Relaxed structures: R-3m AgInO2(01-12) on Fm-3m SrS(100)

4 cells of AgInO2(01-12) on 5 of SrS(100), with [4-3-11] along [01-3]; the film is strained by +2.8% and +2.4% in the plane and −2.6% along its normal. The learned potential PET-MAD placed the film on the substrate, for up to three pairs of terminations. DFT then relaxed up to 6 Å on each side of the interface, with the rest of the substrate held and the rest of the film rigid, and the same atoms of each slab alone.

The interface (36 Ag, 36 In, 72 O, 30 S and 30 Sr atoms), relaxed in r2SCAN+rVV10:
204
Lattice="4.2603 8.5205 0 -8.5205 4.2603 0 0 0 53.76" pbc="T T F"
S -8.517 4.264 7.115
S -4.257 4.264 7.115
S 0.004 4.264 7.115
S -4.257 8.524 7.115
S 0.004 8.524 7.115
Sr -2.126 2.133 7.161
Sr -6.387 6.393 7.161
Sr -2.126 6.393 7.161
Sr 2.134 6.393 7.161
Sr -2.126 10.653 7.161
S -2.127 2.134 10.118
Sr -8.516 4.264 10.103
Sr -4.255 4.264 10.103
Sr 0.005 4.264 10.103
S -6.387 6.395 10.118
S -2.127 6.395 10.118
S 2.133 6.395 10.118
Sr -4.255 8.524 10.103
Sr 0.005 8.524 10.103
S -2.127 10.655 10.118
S 0 0 13.125
Sr -2.13 2.13 13.125
S -4.26 4.26 13.125
S 0 4.26 13.125
Sr -6.39 6.39 13.125
Sr -2.13 6.39 13.125
Sr 2.13 6.39 13.125
S -4.26 8.521 13.125
S 0 8.521 13.125
Sr -2.13 10.651 13.125
Sr 0 0 16.137
S -2.13 2.13 16.137
Sr -4.26 4.26 16.137
Sr 0 4.26 16.137
S -6.39 6.39 16.137
S -2.13 6.39 16.137
S 2.13 6.39 16.137
Sr -4.26 8.521 16.137
Sr 0 8.521 16.137
S -2.13 10.651 16.137
S -0.01 4.298 19.128
Sr -6.394 6.378 19.111
Sr 2.134 6.398 19.098
S -0.016 8.526 19.141
S 4.251 8.52 19.106
Sr -2.144 2.165 19.185
S -4.274 4.247 19.209
Sr -2.147 6.387 19.195
S -4.258 8.501 19.152
Sr -2.14 10.636 19.16
Sr -0.054 0.033 22.031
S -6.458 6.327 21.995
S 2.239 6.451 22.01
Sr 0.086 4.381 22.11
S -2.094 2.219 22.205
Sr -4.365 8.429 22.154
Sr 0.086 8.572 22.159
S -2.281 10.506 22.201
Sr -4.405 4.207 22.37
S -2.143 6.427 22.367
O 0.452 5.511 24.398
O -0.402 8.823 24.521
O -5.639 3.725 24.597
Ag 2.512 6.405 24.778
In -1.211 6.826 24.899
In -2.081 10.189 24.885
O -6.776 6.878 25.028
Ag 1.522 9.494 25.137
In -0.009 3.704 25.323
In -7.281 4.881 25.264
Ag -4.891 7.546 25.335
O -2.927 8.169 25.421
O -3.952 11.393 25.395
Ag -3.849 4.216 25.51
O -0.749 1.663 25.561
O -1.88 4.824 25.628
O -0.839 7.016 27.078
O -1.891 10.237 27.081
O 0.224 3.825 27.409
O -7.206 4.856 27.37
Ag 1.085 7.649 27.609
In -2.563 8.231 27.616
In -3.711 11.355 27.623
In -0.538 1.761 27.716
Ag -4.244 2.299 27.726
In -1.559 5.038 27.719
Ag 2.176 4.455 27.814
Ag -5.291 5.549 27.86
O -2.32 2.965 28.202
O -3.341 6.227 28.185
O 3.009 8.259 28.18
O -4.386 9.363 28.165
O -0.133 1.933 29.783
O -1.198 5.128 29.783
O -2.263 8.323 29.783
O -3.328 11.518 29.783
In -1.913 3.092 30.323
Ag -5.639 3.62 30.322
Ag 0.751 5.75 30.322
In -2.978 6.288 30.323
Ag -6.704 6.816 30.322
In 3.412 8.418 30.323
Ag -0.314 8.946 30.322
In -4.043 9.483 30.323
O -3.692 4.253 30.863
O 2.698 6.384 30.863
O -4.757 7.449 30.863
O 1.633 9.579 30.863
O -1.457 3.266 32.431
O -2.522 6.462 32.431
O 3.868 8.592 32.431
O -3.587 9.657 32.431
In -2.172 1.231 32.97
Ag 0.493 3.889 32.969
In -3.237 4.426 32.97
Ag -6.963 4.954 32.969
In 3.154 6.556 32.97
Ag -0.572 7.084 32.969
In -4.302 7.622 32.97
Ag -1.637 10.28 32.969
O -3.951 2.392 33.511
O -5.016 5.587 33.511
O 1.374 7.717 33.511
O -6.081 8.783 33.511
O -1.716 1.405 35.078
O -2.781 4.6 35.078
O -3.846 7.795 35.078
O -4.911 10.991 35.078
Ag 0.234 2.028 35.616
In -3.496 2.565 35.618
Ag -0.831 5.223 35.616
In -4.561 5.76 35.618
In 1.83 7.89 35.618
Ag -1.896 8.418 35.616
In -5.626 8.955 35.618
Ag -2.961 11.613 35.616
O -5.275 3.726 36.158
O 1.116 5.856 36.158
O -6.34 6.921 36.158
O 0.051 9.051 36.158
O -3.04 2.739 37.725
O -4.105 5.934 37.725
O 2.286 8.064 37.725
O -5.17 9.129 37.725
Ag -0.025 0.166 38.264
Ag -1.09 3.362 38.264
In -4.82 3.899 38.265
In 1.571 6.029 38.265
Ag -2.155 6.557 38.264
In -5.885 7.094 38.265
In 0.506 9.224 38.265
Ag -3.22 9.752 38.264
O 0.857 3.995 38.805
O -6.599 5.06 38.805
O -0.208 7.19 38.805
O -1.273 10.385 38.805
O -4.364 4.073 40.372
O 2.027 6.203 40.372
O -5.429 7.268 40.372
O 0.962 9.398 40.372
Ag -1.349 1.5 40.911
In 1.312 4.167 40.912
Ag -2.414 4.695 40.911
In -6.144 5.232 40.912
In 0.247 7.363 40.912
Ag -3.479 7.891 40.911
In -0.818 10.558 40.912
Ag -4.544 11.086 40.911
O 0.598 2.133 41.453
O -0.467 5.328 41.453
O -1.532 8.524 41.453
O -2.597 11.719 41.453
O 1.702 4.289 43.04
O -5.754 5.354 43.04
O 0.637 7.484 43.04
O -0.428 10.679 43.04
Ag -2.749 2.8 43.477
Ag -3.814 5.995 43.477
Ag 2.576 8.125 43.477
Ag -4.879 9.19 43.477
In 0.988 2.274 43.568
In -6.467 3.339 43.568
In -0.077 5.469 43.568
In -1.142 8.665 43.568
O -0.818 3.444 43.968
O -8.274 4.509 43.968
O -1.884 6.639 43.968
O -2.949 9.834 43.968
O -6.202 3.427 45.742
O 0.189 5.557 45.742
O -7.267 6.622 45.742
O -0.876 8.752 45.742
In -0.663 3.499 46.103
Ag -4.197 4.095 46.057
In -8.118 4.564 46.103
Ag 2.194 6.225 46.057
In -1.728 6.694 46.103
Ag -5.262 7.29 46.057
Ag 1.129 9.42 46.057
In -2.793 9.889 46.103
O -1.213 1.539 46.638
O -2.278 4.734 46.638
O -3.344 7.929 46.638
O -4.409 11.125 46.638

The strained slab of R-3m AgInO2(01-12) alone (36 Ag, 36 In and 72 O atoms), relaxed in r2SCAN+rVV10:
144
Lattice="4.2603 8.5205 0 -8.5205 4.2603 0 0 0 35.84" pbc="T T F"
O -5.765 3.605 6.917
O 0.625 5.734 6.917
O -6.829 6.8 6.917
O -0.44 8.93 6.917
In 0.07 3.774 7.436
In -7.386 4.839 7.436
In -0.995 6.969 7.436
In -2.061 10.165 7.436
Ag -3.849 4.244 7.495
Ag 2.541 6.373 7.495
Ag -4.914 7.439 7.495
Ag 1.476 9.569 7.495
O -0.782 1.715 7.793
O -1.846 4.91 7.793
O -2.911 8.106 7.793
O -3.977 11.301 7.793
O 0.227 3.827 9.563
O -7.228 4.892 9.563
O -0.838 7.022 9.563
O -1.903 10.217 9.563
In -0.515 1.803 9.968
In -1.58 4.998 9.969
In -2.645 8.194 9.969
In -3.71 11.389 9.969
Ag -4.235 2.338 10.058
Ag 2.156 4.468 10.058
Ag -5.3 5.533 10.058
Ag 1.091 7.663 10.058
O -2.297 2.983 10.486
O -3.362 6.179 10.486
O 3.028 8.309 10.486
O -4.427 9.374 10.486
O -0.135 1.94 12.082
O -1.201 5.136 12.082
O -2.266 8.331 12.082
O -3.331 11.526 12.082
In -1.915 3.1 12.621
Ag -5.641 3.628 12.62
Ag 0.749 5.758 12.62
In -2.98 6.295 12.621
Ag -6.706 6.823 12.62
In 3.41 8.425 12.621
Ag -0.316 8.953 12.62
In -4.045 9.491 12.621
O -3.694 4.261 13.162
O 2.696 6.391 13.162
O -4.759 7.456 13.162
O 1.631 9.586 13.162
O -1.459 3.274 14.729
O -2.524 6.469 14.729
O 3.866 8.599 14.729
O -3.59 9.665 14.729
In -2.174 1.239 15.269
Ag 0.49 3.897 15.268
In -3.239 4.434 15.269
Ag -6.965 4.962 15.268
In 3.151 6.564 15.269
Ag -0.575 7.092 15.268
In -4.304 7.629 15.269
Ag -1.64 10.287 15.268
O -3.953 2.4 15.809
O -5.018 5.595 15.809
O 1.372 7.725 15.809
O -6.083 8.79 15.809
O -1.718 1.413 17.376
O -2.783 4.608 17.376
O -3.848 7.803 17.376
O -4.914 10.998 17.376
Ag 0.231 2.035 17.915
In -3.498 2.573 17.916
Ag -0.834 5.231 17.915
In -4.563 5.768 17.916
In 1.827 7.898 17.916
Ag -1.899 8.426 17.915
In -5.628 8.963 17.916
Ag -2.964 11.621 17.915
O -5.277 3.734 18.456
O 1.113 5.864 18.456
O -6.342 6.929 18.456
O 0.048 9.059 18.456
O -3.042 2.747 20.024
O -4.107 5.942 20.024
O 2.283 8.072 20.024
O -5.172 9.137 20.024
Ag -0.027 0.174 20.562
Ag -1.093 3.369 20.562
In -4.822 3.906 20.563
In 1.568 6.037 20.563
Ag -2.158 6.564 20.562
In -5.887 7.102 20.563
In 0.503 9.232 20.563
Ag -3.223 9.76 20.562
O 0.855 4.002 21.104
O -6.601 5.067 21.104
O -0.211 7.197 21.104
O -1.276 10.393 21.104
O -4.366 4.08 22.671
O 2.024 6.21 22.671
O -5.431 7.276 22.671
O 0.959 9.406 22.671
Ag -1.351 1.508 23.21
In 1.31 4.175 23.211
Ag -2.416 4.703 23.21
In -6.146 5.24 23.211
In 0.244 7.37 23.211
Ag -3.481 7.898 23.21
In -0.821 10.566 23.211
Ag -4.547 11.093 23.21
O 0.596 2.141 23.751
O -0.469 5.336 23.751
O -1.535 8.531 23.751
O -2.599 11.726 23.751
O 1.7 4.296 25.338
O -5.756 5.361 25.338
O 0.634 7.492 25.338
O -0.431 10.687 25.338
Ag -2.752 2.807 25.776
Ag -3.817 6.003 25.776
Ag 2.574 8.133 25.776
Ag -4.882 9.198 25.776
In 0.986 2.282 25.867
In -6.47 3.347 25.867
In -0.079 5.477 25.867
In -1.144 8.672 25.867
O -0.821 3.451 26.267
O -8.276 4.516 26.267
O -1.886 6.647 26.267
O -2.951 9.842 26.267
O -6.204 3.435 28.04
O 0.186 5.565 28.04
O -7.269 6.63 28.04
O -0.879 8.76 28.04
In -0.665 3.507 28.401
Ag -4.199 4.102 28.355
In -8.121 4.572 28.401
Ag 2.191 6.232 28.355
In -1.731 6.702 28.401
Ag -5.264 7.297 28.355
Ag 1.126 9.428 28.355
In -2.796 9.897 28.401
O -1.216 1.547 28.936
O -2.281 4.742 28.936
O -3.346 7.937 28.936
O -4.411 11.132 28.936
